Relaxed structures: RuZn6

In RuZn6, one Zn atom in 24 was replaced by Cu or In. All runs used one cell of 28 atoms, in which the atoms and the lattice relaxed.

Cu substituting for Zn in RuZn6 (Fm-3m), 1 in 24, relaxed in r2SCAN:
{"group": "Cmmm", "cell": {"a": 10.567, "b": 10.603, "c": 7.403}, "sites": [["Cu", "2b", 0, 0.5, 0], ["Ru", "4h", 0.2491, 0.5, 0.5], ["Ru", "4i", 0, 0.2458, 0], ["Zn", "2a", 0, 0, 0], ["Zn", "2c", 0, 0.5, 0.5], ["Zn", "2d", 0, 0, 0.5], ["Zn", "4e", 0.25, 0.25, 0], ["Zn", "4f", 0.25, 0.25, 0.5], ["Zn", "16r", 0.124, 0.3777, 0.2427], ["Zn", "16r", 0.1253, 0.1256, 0.2513]]}

Cu substituting for Zn in RuZn6 (Fm-3m), 1 in 24, relaxed in PBEsol:
{"group": "Cmmm", "cell": {"a": 10.519, "b": 10.552, "c": 7.374}, "sites": [["Cu", "2b", 0, 0.5, 0], ["Ru", "4h", 0.2491, 0.5, 0.5], ["Ru", "4i", 0, 0.2461, 0], ["Zn", "2a", 0, 0, 0], ["Zn", "2c", 0, 0.5, 0.5], ["Zn", "2d", 0, 0, 0.5], ["Zn", "4e", 0.25, 0.25, 0], ["Zn", "4f", 0.25, 0.25, 0.5], ["Zn", "16r", 0.1241, 0.3776, 0.2429], ["Zn", "16r", 0.1252, 0.1256, 0.2513]]}

Cu substituting for Zn in RuZn6 (Fm-3m), 1 in 24, relaxed in HSE06:
{"group": "Cmmm", "cell": {"a": 10.659, "b": 10.703, "c": 7.48}, "sites": [["Cu", "2b", 0, 0.5, 0], ["Ru", "4h", 0.2494, 0.5, 0.5], ["Ru", "4i", 0, 0.2452, 0], ["Zn", "2a", 0, 0, 0], ["Zn", "2c", 0, 0.5, 0.5], ["Zn", "2d", 0, 0, 0.5], ["Zn", "4e", 0.25, 0.25, 0], ["Zn", "4f", 0.25, 0.25, 0.5], ["Zn", "16r", 0.1237, 0.3774, 0.2427], ["Zn", "16r", 0.1254, 0.1254, 0.251]]}

In substituting for Zn in RuZn6 (Fm-3m), 1 in 24, relaxed in r2SCAN:
{"group": "Cmmm", "cell": {"a": 10.566, "b": 10.642, "c": 7.556}, "sites": [["In", "2b", 0, 0.5, 0], ["Ru", "4h", 0.2486, 0, 0.5], ["Ru", "4i", 0, 0.2461, 0], ["Zn", "2a", 0, 0, 0], ["Zn", "2c", 0, 0.5, 0.5], ["Zn", "2d", 0, 0, 0.5], ["Zn", "4e", 0.25, 0.25, 0], ["Zn", "4f", 0.25, 0.25, 0.5], ["Zn", "16r", 0.1252, 0.1237, 0.2499], ["Zn", "16r", 0.1261, 0.3699, 0.2602]]}

In substituting for Zn in RuZn6 (Fm-3m), 1 in 24, relaxed in PBEsol:
{"group": "Cmmm", "cell": {"a": 10.517, "b": 10.597, "c": 7.521}, "sites": [["In", "2b", 0, 0.5, 0], ["Ru", "4h", 0.2488, 0, 0.5], ["Ru", "4i", 0, 0.2463, 0], ["Zn", "2a", 0, 0, 0], ["Zn", "2c", 0, 0.5, 0.5], ["Zn", "2d", 0, 0, 0.5], ["Zn", "4e", 0.25, 0.25, 0], ["Zn", "4f", 0.25, 0.25, 0.5], ["Zn", "16r", 0.1253, 0.1236, 0.2497], ["Zn", "16r", 0.1259, 0.3698, 0.2601]]}

In substituting for Zn in RuZn6 (Fm-3m), 1 in 24, relaxed in HSE06:
{"group": "Cmmm", "cell": {"a": 10.671, "b": 10.72, "c": 7.625}, "sites": [["In", "2b", 0, 0.5, 0], ["Ru", "4h", 0.2485, 0, 0.5], ["Ru", "4i", 0, 0.2462, 0], ["Zn", "2a", 0, 0, 0], ["Zn", "2c", 0, 0.5, 0.5], ["Zn", "2d", 0, 0, 0.5], ["Zn", "4e", 0.25, 0.25, 0], ["Zn", "4f", 0.25, 0.25, 0.5], ["Zn", "16r", 0.125, 0.1242, 0.2501], ["Zn", "16r", 0.1264, 0.371, 0.2592]]}
